Relaxed structures from a DFT study of interstitial H near the interface of amorphous HfO2 on amorphous InGaZnO4

They can include metastable forms and reference structures, such as a clean host or a free molecule. Learned potentials proposed many of the starting structures, and made any amorphous part.

A periodic cell (Ga20HHf40In20O160Zn20, net moment 1 μB), relaxed in r2SCAN:
261
Lattice="11 0 0 0 11 0 0 0 26.3517" pbc="T T T"
O 7.852 1.136 0.104
O 6.059 8.4 0.096
In 1.724 9.322 0.202
O 4.347 5.745 0.443
O 5.147 0.089 0.459
Ga 0.838 4.319 0.682
O 3.44 8.301 0.703
Zn 5.194 2.023 0.903
In 9.614 2.095 0.932
O 10.367 5.601 0.906
O 0.189 7.979 1.103
O 7.555 9.829 1.544
Zn 6.971 7.446 1.563
O 7.18 5.39 1.678
In 4.96 9.55 1.801
In 9.663 9.567 1.843
O 0.668 2.804 1.948
O 0.796 10.268 1.865
In 1.876 1.031 2.001
O 1.823 5.323 1.951
Zn 7.304 0.664 2.11
O 3.605 2.163 2.135
Ga 8.975 5.486 2.248
In 3.616 6.615 2.239
O 8.769 7.468 2.296
Ga 0.595 6.707 2.401
O 6.343 2.338 2.536
O 9.298 0.745 2.629
O 9.145 3.601 2.652
O 5.378 7.726 2.784
Zn 2.934 3.809 2.856
O 3.205 10.247 2.92
Zn 6.252 4.254 2.981
O 1.91 7.729 3.147
O 5.765 10.847 3.446
O 4.5 4.857 3.452
Zn 4.794 1.586 3.635
O 10.413 5.891 3.617
Ga 1.437 9.478 3.597
H 3.653 10.482 3.743
In 0.098 3.83 3.777
O 10.399 9.263 3.912
O 1.225 0.647 4.087
Zn 8.246 2.518 4.082
O 7.651 5.982 4.51
In 9.124 7.588 4.518
In 10.198 0.357 4.616
O 1.982 3.983 4.558
In 5.79 7.221 4.778
O 3.674 6.813 4.928
Ga 6.817 10.4 4.862
O 7.318 8.68 4.969
O 6.753 3.313 5.067
O 8.166 0.705 5.221
O 10.141 2.654 5.187
O 3.818 1.829 5.305
O 2.09 9.446 5.397
In 3.653 4.783 5.544
Ga 7.261 4.856 5.927
In 2.077 0.665 6.043
Ga 2.997 8.007 6.107
Zn 5.377 2.22 6.236
O 5.639 5.645 6.333
O 5.992 0.108 6.367
O 9.927 7.528 6.464
O 10.988 10.745 6.49
O 4.763 8.482 6.689
Zn 0.395 8.808 6.808
Ga 10.634 3.075 6.944
Ga 7.738 0.976 7.11
O 0.087 4.788 7.411
O 8.352 4.91 7.409
O 1.83 7.448 7.394
Ga 4.888 10.139 7.491
O 1.022 1.949 7.566
O 3.291 4.496 7.58
Ga 9.775 6.119 7.596
Zn 5.554 6.991 7.749
O 3.153 10.749 7.681
O 9.2 2.177 7.765
O 6.487 2.26 7.756
Zn 1.756 5.621 8.093
O 8.48 10.587 8.061
In 10.416 0.407 8.44
O 7.206 7.281 8.697
O 0.599 9.544 8.838
In 7.819 3.487 8.955
O 5.754 10.415 9.065
Zn 2.024 2.29 9.152
Ga 2.384 10.014 9.237
Ga 4.205 4.537 9.272
O 4.515 6.447 9.27
O 10.275 6.694 9.334
In 7.577 9.199 9.283
Zn 5.51 1.393 9.475
O 3.939 2.674 9.55
O 6.1 4.478 10.033
O 3.645 8.913 9.982
O 2.402 5.402 10.109
Ga 10.909 8.351 10.092
O 2.152 0.479 10.272
O 7.187 1.969 10.301
O 10.099 0.937 10.411
Ga 3.156 7.149 10.544
O 9.07 3.974 10.581
In 6.338 6.593 10.565
O 9.283 9.041 10.629
Ga 9.65 5.706 10.784
O 1.344 2.763 10.942
O 1.405 7.908 11.088
O 6.487 8.77 11.109
Ga 4.918 9.844 11.101
O 5.062 0.672 11.33
In 8.316 0.632 11.364
Zn 0.651 0.609 11.559
In 3.383 1.839 11.571
Ga 1.705 4.417 11.635
O 8.192 6.428 11.629
Zn 6.731 3.312 11.726
O 0.014 5.236 11.92
O 4.545 6.748 11.89
O 3.493 3.919 12.143
In 9.863 3.224 12.443
In 8.578 8.434 12.569
O 0.299 9.955 12.573
O 4.21 9.404 12.772
O 7.928 2.156 12.898
Ga 4.459 5.226 12.892
Ga 1.062 8.327 12.973
O 8.097 10.495 13.047
O 10.777 1.552 13.201
O 6.182 4.519 13.157
O 2.646 1.009 13.327
O 10.395 7.488 13.379
O 2.015 6.689 13.46
Zn 5.501 8.23 13.46
O 1.176 3.911 13.591
Zn 7.761 5.779 13.707
O 7.201 7.607 13.846
Zn 10.257 10.714 13.945
O 9.388 4.595 13.987
Hf 0.225 5.719 14.13
Zn 3.28 10.315 14.15
Hf 1.43 2.117 14.459
Hf 7.43 0.967 14.629
O 4.254 5.508 14.724
O 1.849 8.852 14.749
O 5.659 2.254 15.066
Hf 2.988 7.126 15.273
O 4.706 8.209 15.31
Hf 5.671 4.232 15.396
O 8.974 10.88 15.405
O 0.676 0.316 15.523
O 8.437 2.357 15.719
O 7.342 5.201 15.682
O 6.092 10.83 15.723
O 2.882 2.614 15.841
O 1.646 5.644 15.839
O 0.098 2.799 15.929
O 10.195 6.015 15.914
O 3.358 10.723 16.057
Hf 9.187 4.266 16.195
Hf 4.521 1.262 16.514
Hf 10.012 1.16 16.575
Hf 1.304 9.732 16.706
Hf 5.831 9.039 16.757
O 7.511 8.055 16.917
O 2.398 7.848 17.142
O 10.8 8.261 17.129
O 5.377 4.277 17.334
Hf 0.593 6.411 17.445
Hf 1.76 3.353 17.467
O 10.88 4.338 17.654
O 10.469 10.601 17.831
O 5.081 7.4 17.9
O 5.843 1.468 18.034
O 8.303 4.617 17.966
Hf 6.734 6.102 18.136
Hf 9.032 8.757 18.127
O 9.322 1.99 18.292
O 3.462 2.279 18.26
O 2.247 10.26 18.345
O 5.096 9.915 18.516
O 1.021 1.971 18.64
O 2.107 5.14 18.558
O 7.951 10.403 18.564
Hf 3.539 8.495 18.996
Hf 5.202 3.216 19.144
O 8.103 7.184 19.187
Hf 9.817 3.793 19.303
O 10.58 6.121 19.32
Hf 9.648 0.434 19.632
Hf 6.295 0.247 19.737
Hf 2.546 0.842 19.667
O 5.835 5.288 19.696
O 1.655 7.768 19.682
O 9.964 8.894 19.98
O 6.831 2.512 20.155
O 4.547 1.273 20.369
Hf 1.374 5.759 20.37
O 0.492 0.162 20.604
O 8.637 4.797 20.556
O 4.253 7.592 20.648
O 2.978 9.92 20.608
O 9.689 2.207 20.739
O 0.422 4.027 20.727
O 4.148 3.831 20.786
O 8.09 0.181 20.922
Hf 9.243 6.725 20.902
Hf 0.79 9.117 21.018
O 2.256 1.983 21.379
O 5.964 9.923 21.432
Hf 4.661 5.721 21.58
Hf 7.51 3.557 21.717
O 0.148 7.026 21.752
Hf 0.365 2.23 21.863
O 7.872 7.841 21.858
O 2.536 5.938 21.986
Hf 4.164 9.22 22.241
Hf 4.108 2.331 22.311
O 6.495 5.218 22.287
Hf 7.873 9.788 22.388
O 2.058 8.691 22.599
O 10.027 9.561 22.57
O 4.024 0.217 22.831
O 6.149 2.434 22.875
O 8.934 5.678 22.883
O 5.067 7.401 23.088
O 8.731 2.874 23.19
O 4.128 4.287 23.207
Hf 1.504 6.965 23.441
O 0.589 0.805 23.453
O 0.411 3.389 23.511
Hf 7.217 6.747 23.566
O 8.489 0.142 24.041
O 7.225 8.8 24.116
O 3.236 2.105 24.283
Hf 9.691 4.406 24.288
Hf 10.377 10.415 24.365
Hf 7.322 2.01 24.544
O 3.917 9.265 24.517
O 6.097 0.344 24.585
O 0.069 6.02 24.607
O 2.924 6.347 24.702
Hf 4.095 0.238 24.858
O 5.846 5.854 24.879
O 0.575 8.634 24.869
Hf 1.194 2.045 25.003
Hf 3.971 4.378 25.168
O 8.424 6.436 25.294
Hf 4.546 7.428 25.331
O 8.182 3.676 25.484
O 5.545 3.108 25.723
Hf 7.248 10.058 25.789
O 10.794 0.777 25.929
O 10.693 3.327 25.902
Hf 10.121 7.282 25.858
O 9.274 9.285 25.932
O 2.23 3.688 25.983
O 2.373 0.39 26.125
Zn 6.821 4.842 26.216

A periodic cell (Ga20HHf40In20O160Zn20, charge -1), relaxed in r2SCAN:
261
Lattice="11 0 0 0 11 0 0 0 26.3517" pbc="T T T"
O 7.877 1.032 0.048
O 6.084 8.38 0.048
In 1.748 9.302 0.225
O 5.159 0.072 0.446
O 4.382 5.698 0.414
Ga 0.883 4.335 0.714
O 3.471 8.272 0.661
In 9.524 2.181 0.894
O 10.379 5.573 0.887
Zn 5.255 2.009 1.013
O 0.268 7.933 1.092
O 7.621 9.764 1.515
Zn 7.028 7.518 1.564
O 7.209 5.445 1.666
In 9.707 9.58 1.848
O 0.752 10.287 1.81
In 1.873 1.032 1.922
In 4.856 9.586 1.857
O 0.759 2.845 1.983
O 1.867 5.363 1.97
Zn 7.317 0.621 2.058
O 3.652 2.155 2.185
In 3.663 6.606 2.196
O 6.68 2.508 2.288
Ga 9.003 5.506 2.261
O 8.852 7.471 2.251
Ga 0.681 6.763 2.468
O 9.298 0.805 2.592
O 9.226 3.645 2.678
O 5.409 7.721 2.706
O 3.181 10.445 2.844
Zn 2.952 3.774 2.902
Zn 6.193 4.272 2.899
O 2.007 7.827 3.126
O 5.882 0.02 3.292
O 4.486 4.907 3.447
O 10.489 5.924 3.635
Ga 1.575 9.602 3.599
Zn 4.204 0.942 3.715
In 0.111 3.826 3.803
Zn 8.067 2.449 3.876
O 10.431 9.283 3.904
O 1.176 0.615 4.096
O 7.698 6.013 4.447
In 9.183 7.605 4.498
In 10.12 0.363 4.601
O 2.007 4.022 4.598
In 5.787 7.416 4.768
H 5.089 9.283 4.798
Ga 6.572 10.282 4.836
O 6.703 3.334 5.026
O 3.68 6.895 4.986
O 7.482 8.71 5.015
O 8.073 0.699 5.167
O 10.2 2.629 5.209
O 3.721 1.701 5.401
In 3.674 4.891 5.532
O 2.033 9.441 5.479
Ga 7.264 4.89 5.83
In 1.986 0.621 6.087
Zn 5.389 2.203 6.083
Ga 3.006 8.048 6.2
O 5.673 5.725 6.267
O 5.962 0.11 6.408
O 9.945 7.503 6.469
O 10.908 10.749 6.5
Zn 0.38 8.81 6.766
Ga 7.693 0.967 7.032
Ga 10.619 3.054 6.95
O 4.638 8.454 7.037
O 8.333 4.911 7.354
O 1.786 7.436 7.431
O 0.074 4.756 7.459
Ga 4.837 10.182 7.543
O 0.977 1.92 7.625
O 3.326 4.536 7.566
Ga 9.769 6.098 7.582
O 6.444 2.278 7.703
O 9.165 2.169 7.75
Zn 5.575 6.933 7.773
O 3.106 10.799 7.753
Zn 1.75 5.611 8.082
O 8.413 10.618 8.086
In 10.356 0.403 8.441
O 7.216 7.253 8.734
In 7.793 3.479 8.891
O 0.574 9.564 8.852
O 5.718 10.441 9.126
Zn 2.006 2.254 9.179
Ga 4.194 4.535 9.275
O 4.517 6.429 9.316
O 10.243 6.687 9.33
In 7.538 9.193 9.263
Ga 2.354 10.009 9.275
Zn 5.497 1.43 9.45
O 3.912 2.683 9.56
O 6.098 4.47 10.021
O 3.614 8.919 10.035
O 2.382 5.403 10.113
Ga 10.882 8.342 10.067
O 2.151 0.47 10.329
O 7.181 1.976 10.268
O 10.078 0.941 10.419
Ga 3.144 7.149 10.549
O 9.025 3.976 10.559
In 6.324 6.59 10.589
O 9.258 9.041 10.608
Ga 9.622 5.699 10.771
O 1.323 2.763 10.959
O 1.369 7.9 11.08
O 6.48 8.774 11.111
Ga 4.923 9.879 11.091
In 8.286 0.646 11.35
O 5.075 0.713 11.352
Zn 0.629 0.611 11.569
In 3.381 1.845 11.592
Ga 1.691 4.421 11.634
O 8.18 6.424 11.641
Zn 6.744 3.335 11.693
O 10.985 5.22 11.911
O 4.531 6.761 11.917
O 3.481 3.927 12.143
In 9.854 3.227 12.421
In 8.562 8.445 12.552
O 0.266 9.95 12.569
O 4.232 9.444 12.777
O 7.917 2.169 12.882
Ga 4.452 5.226 12.898
Ga 1.039 8.325 12.963
O 8.065 10.505 13.025
O 6.177 4.525 13.145
O 10.76 1.559 13.201
O 2.631 1.017 13.341
O 1.999 6.689 13.446
O 10.374 7.485 13.373
Zn 5.497 8.243 13.457
O 1.167 3.918 13.592
Zn 7.758 5.787 13.712
O 7.198 7.618 13.845
O 9.38 4.589 13.982
Zn 10.252 10.717 13.95
Hf 0.209 5.721 14.127
Zn 3.276 10.321 14.152
Hf 1.412 2.124 14.464
Hf 7.409 0.967 14.614
O 4.246 5.505 14.729
O 1.842 8.856 14.734
O 5.642 2.252 15.055
Hf 2.978 7.132 15.263
O 4.699 8.209 15.306
Hf 5.669 4.229 15.393
O 8.954 10.875 15.388
O 0.659 0.315 15.516
O 8.413 2.35 15.717
O 7.34 5.199 15.675
O 6.082 10.826 15.714
O 2.865 2.614 15.845
O 1.636 5.653 15.826
O 0.069 2.792 15.927
O 10.187 6.009 15.913
O 3.345 10.728 16.057
Hf 9.189 4.256 16.191
Hf 4.517 1.261 16.517
Hf 9.989 1.148 16.57
Hf 1.302 9.735 16.709
Hf 5.833 9.03 16.757
O 7.513 8.047 16.913
O 2.397 7.85 17.131
O 10.8 8.256 17.122
O 5.376 4.257 17.326
Hf 0.595 6.409 17.446
Hf 1.763 3.35 17.48
O 10.884 4.335 17.65
O 10.479 10.599 17.815
O 5.087 7.392 17.893
O 5.847 1.457 18.027
O 8.305 4.602 17.956
Hf 6.747 6.096 18.135
Hf 9.035 8.747 18.129
O 9.327 1.974 18.299
O 3.466 2.271 18.26
O 2.248 10.26 18.344
O 2.113 5.141 18.55
O 5.102 9.907 18.51
O 7.957 10.398 18.548
O 1.021 1.976 18.654
Hf 3.543 8.489 19.004
Hf 5.217 3.203 19.147
O 8.119 7.171 19.183
Hf 9.829 3.77 19.302
O 10.586 6.123 19.313
Hf 9.67 0.412 19.64
Hf 6.309 0.238 19.74
Hf 2.557 0.833 19.678
O 5.84 5.28 19.683
O 1.66 7.765 19.677
O 9.975 8.938 19.962
O 6.843 2.489 20.154
O 4.558 1.26 20.362
Hf 1.387 5.763 20.375
O 8.63 4.765 20.532
O 0.516 0.16 20.601
O 4.262 7.579 20.643
O 3.001 9.915 20.603
O 0.427 4.028 20.714
O 9.691 2.196 20.764
O 4.163 3.819 20.78
O 8.108 0.164 20.912
Hf 9.259 6.673 20.908
Hf 0.79 9.115 21.036
O 2.27 1.989 21.374
O 5.988 9.908 21.428
Hf 4.676 5.707 21.585
Hf 7.536 3.521 21.734
O 0.162 7.014 21.743
O 7.903 7.811 21.838
Hf 0.382 2.232 21.874
O 2.551 5.926 21.982
Hf 4.184 9.213 22.249
Hf 4.125 2.318 22.317
O 6.52 5.189 22.269
Hf 7.911 9.761 22.38
O 2.082 8.677 22.588
O 10.082 9.543 22.55
O 4.033 0.209 22.827
O 6.158 2.401 22.862
O 8.967 5.634 22.852
O 5.102 7.374 23.079
O 4.155 4.276 23.201
O 8.7 2.895 23.266
O 0.613 0.803 23.438
O 0.4 3.39 23.513
Hf 1.528 6.958 23.458
Hf 7.256 6.709 23.555
O 8.521 0.103 23.994
O 7.29 8.745 24.093
O 3.262 2.104 24.279
Hf 9.687 4.415 24.357
Hf 10.4 10.407 24.369
O 3.957 9.249 24.492
O 6.122 0.284 24.551
Hf 7.299 1.978 24.582
O 0.095 6.011 24.604
O 2.954 6.328 24.686
Hf 4.12 0.225 24.866
O 5.899 5.811 24.868
O 0.614 8.613 24.87
Hf 1.2 2.046 25.001
Hf 4.01 4.331 25.172
O 8.493 6.314 25.253
Hf 4.591 7.402 25.316
O 8.247 3.578 25.63
O 5.57 3.034 25.71
Hf 7.272 10.004 25.779
O 10.777 0.803 25.896
O 10.751 3.333 25.918
Hf 10.155 7.258 25.884
O 9.31 9.238 25.9
O 2.263 3.676 25.995
O 2.369 0.381 26.088
Zn 6.867 4.822 26.24

A periodic cell (Ga20HHf40In20O160Zn20, charge -1), relaxed in r2SCAN:
261
Lattice="11 0 0 0 11 0 0 0 26.3517" pbc="T T T"
O 7.869 1.086 0.054
O 6.055 8.441 0.057
In 1.692 9.361 0.23
O 4.382 5.765 0.346
O 5.16 0.126 0.457
O 3.437 8.348 0.609
Ga 0.878 4.354 0.711
O 10.357 5.62 0.82
In 9.554 2.187 0.881
Zn 5.182 2.055 0.976
O 0.204 7.968 1.114
O 7.615 9.833 1.528
O 7.212 5.543 1.572
Zn 6.943 7.603 1.594
O 0.693 10.328 1.822
O 0.665 2.822 1.929
In 9.673 9.537 1.854
In 4.782 9.673 1.866
In 1.856 1.075 1.951
O 1.826 5.396 1.962
Zn 7.226 0.645 2.097
In 3.607 6.674 2.068
O 3.616 2.216 2.178
Ga 9.005 5.588 2.197
O 6.583 2.519 2.324
O 8.753 7.512 2.3
Ga 0.673 6.803 2.494
O 9.238 3.752 2.566
Zn 6.108 4.317 2.589
O 9.154 0.998 2.703
O 5.302 7.847 2.752
O 3.156 10.531 2.873
Zn 3.133 3.839 3.056
O 2.024 7.877 3.088
O 4.603 5.174 3.283
O 5.809 10.954 3.428
O 10.445 5.98 3.617
Ga 1.585 9.637 3.596
Zn 8.146 2.581 3.715
Zn 4.21 1.119 3.844
In 0.096 3.865 3.756
O 10.246 9.294 3.917
O 1.118 0.54 4.094
O 7.659 5.925 4.464
In 9.025 7.625 4.527
In 10.102 0.383 4.606
O 1.95 4.069 4.561
In 5.669 6.97 4.632
O 4.394 2.836 4.888
Ga 6.711 10.298 4.887
O 7.112 8.542 4.973
O 3.59 6.657 5.11
O 10.3 2.6 5.189
O 8.152 0.415 5.337
O 7.31 3.085 5.323
H 3.504 0.707 5.426
O 1.909 9.262 5.47
In 3.649 4.63 5.689
Ga 7.362 4.794 5.89
In 1.89 0.43 6.141
Zn 5.648 2.24 6.067
Ga 2.933 7.914 6.22
O 5.845 0.103 6.332
O 5.689 5.501 6.322
O 9.858 7.49 6.477
O 10.879 10.705 6.539
O 4.668 8.435 6.778
Zn 0.323 8.752 6.793
Ga 10.663 3.027 6.936
Ga 7.767 0.961 7.089
O 0.075 4.74 7.458
O 8.329 4.931 7.472
O 1.757 7.411 7.538
Ga 4.795 10.121 7.492
O 0.991 1.869 7.648
Ga 9.775 6.081 7.612
O 3.21 4.406 7.707
Zn 5.543 6.917 7.685
O 6.469 2.164 7.794
O 9.208 2.157 7.765
O 3.055 10.638 7.795
Zn 1.721 5.582 8.175
O 8.423 10.632 8.199
In 10.385 0.397 8.499
O 7.16 7.258 8.689
In 7.807 3.435 8.927
O 0.541 9.542 8.89
O 5.687 10.358 9.073
Zn 2.057 2.227 9.175
Ga 4.2 4.482 9.323
O 4.505 6.39 9.26
In 7.514 9.166 9.273
Ga 2.331 9.922 9.338
O 10.245 6.667 9.357
Zn 5.521 1.335 9.463
O 3.954 2.612 9.607
O 6.092 4.436 10.044
O 3.631 8.844 10.044
Ga 10.859 8.323 10.103
O 2.4 5.367 10.188
O 7.183 1.94 10.313
O 2.17 0.413 10.358
O 10.084 0.957 10.47
In 6.319 6.558 10.54
O 9.018 3.947 10.589
Ga 3.149 7.098 10.563
O 9.236 9.028 10.632
Ga 9.624 5.667 10.794
O 1.354 2.716 10.963
O 1.372 7.896 11.083
O 6.477 8.734 11.125
Ga 4.909 9.806 11.107
O 5.105 0.623 11.364
In 8.288 0.592 11.366
Zn 0.651 0.607 11.589
In 3.417 1.782 11.598
O 8.167 6.401 11.628
Zn 6.747 3.298 11.713
Ga 1.708 4.359 11.678
O 10.99 5.175 11.919
O 4.553 6.706 11.897
O 3.512 3.859 12.172
In 9.847 3.185 12.426
In 8.548 8.412 12.562
O 0.267 9.938 12.577
O 4.199 9.366 12.781
O 7.925 2.13 12.904
Ga 4.471 5.183 12.892
Ga 1.043 8.313 12.963
O 8.079 10.472 13.055
O 10.776 1.546 13.229
O 6.195 4.49 13.161
O 2.657 0.984 13.353
O 2.002 6.675 13.445
O 10.377 7.457 13.352
Zn 5.493 8.189 13.455
O 1.198 3.903 13.598
Zn 7.763 5.756 13.698
O 7.195 7.582 13.859
O 9.386 4.565 13.982
Zn 10.243 10.699 13.952
Hf 0.215 5.7 14.116
Zn 3.288 10.284 14.159
Hf 1.436 2.102 14.464
Hf 7.424 0.959 14.629
O 4.256 5.496 14.717
O 1.836 8.837 14.737
O 5.657 2.245 15.065
Hf 2.979 7.114 15.258
O 4.696 8.196 15.305
Hf 5.675 4.222 15.393
O 8.969 10.872 15.409
O 0.676 0.31 15.521
O 8.434 2.35 15.721
O 7.345 5.195 15.677
O 6.083 10.82 15.71
O 2.888 2.609 15.839
O 1.643 5.632 15.828
O 0.102 2.795 15.927
O 10.193 6.01 15.897
O 3.355 10.71 16.058
Hf 9.19 4.258 16.188
Hf 4.519 1.252 16.513
Hf 10.013 1.157 16.572
Hf 5.828 9.03 16.747
Hf 1.304 9.728 16.701
O 7.512 8.054 16.903
O 2.395 7.843 17.125
O 10.795 8.259 17.11
O 5.376 4.278 17.325
Hf 0.591 6.412 17.431
Hf 1.765 3.36 17.459
O 10.881 4.34 17.643
O 10.479 10.601 17.818
O 5.086 7.401 17.89
O 5.851 1.473 18.016
O 8.306 4.61 17.953
Hf 6.747 6.104 18.121
Hf 9.033 8.762 18.114
O 3.467 2.279 18.249
O 9.329 1.982 18.293
O 2.243 10.266 18.335
O 2.112 5.149 18.54
O 5.099 9.924 18.495
O 7.954 10.409 18.545
O 1.023 1.982 18.632
Hf 3.543 8.502 18.986
Hf 5.213 3.219 19.135
O 8.118 7.184 19.168
Hf 9.826 3.782 19.295
O 10.587 6.137 19.299
Hf 9.665 0.424 19.632
Hf 6.308 0.256 19.725
Hf 2.555 0.849 19.659
O 5.841 5.296 19.674
O 1.662 7.781 19.665
O 9.971 8.942 19.954
O 6.842 2.511 20.142
O 4.558 1.282 20.349
Hf 1.385 5.773 20.356
O 8.636 4.786 20.524
O 0.513 0.176 20.592
O 4.261 7.6 20.624
O 2.998 9.935 20.588
O 0.426 4.04 20.703
O 9.693 2.208 20.751
O 4.152 3.843 20.761
O 8.1 0.19 20.904
Hf 9.261 6.704 20.887
Hf 0.793 9.13 21.011
O 2.269 2.004 21.355
O 5.981 9.936 21.413
Hf 4.674 5.731 21.56
Hf 7.529 3.549 21.716
O 0.162 7.043 21.722
O 7.904 7.853 21.817
Hf 0.383 2.24 21.857
O 2.549 5.951 21.962
O 6.518 5.221 22.247
Hf 4.182 9.248 22.226
Hf 4.121 2.347 22.298
Hf 7.902 9.799 22.376
O 10.06 9.574 22.547
O 2.072 8.714 22.576
O 4.033 0.247 22.81
O 8.967 5.671 22.83
O 6.153 2.434 22.853
O 5.094 7.414 23.045
O 8.703 2.915 23.237
O 4.151 4.306 23.18
O 0.606 0.827 23.434
Hf 1.53 6.988 23.428
O 0.409 3.413 23.487
Hf 7.258 6.753 23.512
O 8.504 0.138 23.998
O 7.255 8.786 24.085
O 3.247 2.13 24.258
Hf 9.706 4.431 24.314
Hf 10.386 10.437 24.359
O 3.963 9.294 24.452
O 6.108 0.329 24.56
Hf 7.293 2.021 24.576
O 0.095 6.043 24.561
O 2.958 6.378 24.656
Hf 4.109 0.262 24.847
O 5.894 5.866 24.814
O 0.603 8.651 24.867
Hf 1.202 2.078 24.993
Hf 4.008 4.377 25.149
O 8.481 6.376 25.219
Hf 4.596 7.461 25.262
O 8.248 3.627 25.582
O 5.556 3.075 25.693
Hf 10.158 7.283 25.844
Hf 7.264 10.052 25.779
O 10.772 0.827 25.89
O 10.752 3.369 25.884
O 9.288 9.264 25.895
O 2.262 3.717 25.977
O 2.367 0.415 26.091
Zn 6.947 4.944 26.133
